Tetragonal PtAl4Sn from first principles

This crystal was built from PtAl4Ge (P4/mmm; itself a constructed crystal) by replacing Ge by Sn.

We optimised the atoms and lattice with plane-wave r2SCAN in our DFT code, keeping the symmetry. For comparison we relaxed it with the hybrid HSE06 (our DFT code).

Computing times, on virtual CPUs of a shared Intel Xeon server
Method | k-points | One run
r2SCAN (our DFT code) | 9×9×6 | 63 s on 1 CPU
r2SCAN+rVV10 (VASP) | 9×9×6 | not given
mBEEF (VASP) | 9×9×6 | not given
HSE06 (our DFT code) | 7×7×5 | 88 s on 2 CPUs
HSE12s (our DFT code) | 7×7×5 | 92 s on 2 CPUs
One run is the wall time to compute the 6-atom cell from scratch, at fixed geometry with those k-points, plus any analysis of its bands, orbitals and charges, which differs between methods.

A machine-learned potential finds that this structure, once disturbed, distorts and gains at least 11 meV per atom. The plasma energy is the unscreened one, from the bands' slopes on the Fermi surface, which was sampled on a fine grid of its own, and not on the k-mesh. It is not the plasmon's energy, which is shifted by transitions between bands. Among metals that have been measured, Drude fits to optical data mostly come within 10% of such values for simple and noble metals. They are up to about 40% lower for transition metals and their compounds, and lower still for strongly correlated ones. The mean over directions is a root mean square. Spin-orbit coupling can matter with Pt: in tests on metals with 5d elements, it lowered the plasma energy by 5% typically and 17% at most. The product ρλ of resistivity and mean free path follows from the Fermi surface alone, which was sampled on a fine grid of its own, and not on the k-mesh. It assumes one mean free path λ for all electrons, and gives neither ρ nor λ by itself. The smaller it is, the less resistivity a thin film's or wire's surfaces add. As a guide to real films it is rough: among metals that have been measured, fits to resistivity against thickness match it for some, and are larger for most, at times tenfold. The mean over directions is a harmonic one. Spin-orbit coupling can matter with Pt: in tests on W and Pt, it raised ρλ by 10 to 25%. HSE06 tends to make a metal's bands too wide and its moments too large, so a GGA is often nearer to measurement.

The crystal is tetragonal (P4/mmm). Its primitive cell in fractional coordinates:
a, b, c = 4.242, 4.242, 6.582 Å; α, β, γ = 90°, 90°, 90°
Al 0 0.5 0.2123
Al 0 0.5 0.7877
Al 0.5 0 0.2123
Al 0.5 0 0.7877
Sn 0.5 0.5 0.5
Pt 0 0 0

Property | Method and value
Formation energy (eV/atom) | r2SCAN gives −0.420, HSE06 gives −0.457
Volume per atom (Å³) | r2SCAN gives 19.74, HSE06 gives 19.73
Drude plasma energy (mean over directions), in eV | r2SCAN gives 4.52
Resistivity times mean free path, ρλ (mean over directions), in 10⁻¹⁶ Ω m² | r2SCAN gives 20.6

It has no band gap in r2SCAN. It has none in HSE06 or HSE12s either.

At 0 K, PBEsol in our DFT code finds no imaginary vibration at the zone centre, though the machine-learned potential PET-OMat-S finds it unstable, with imaginary vibration in a supercell of 48 atoms (down to 27i cm⁻¹).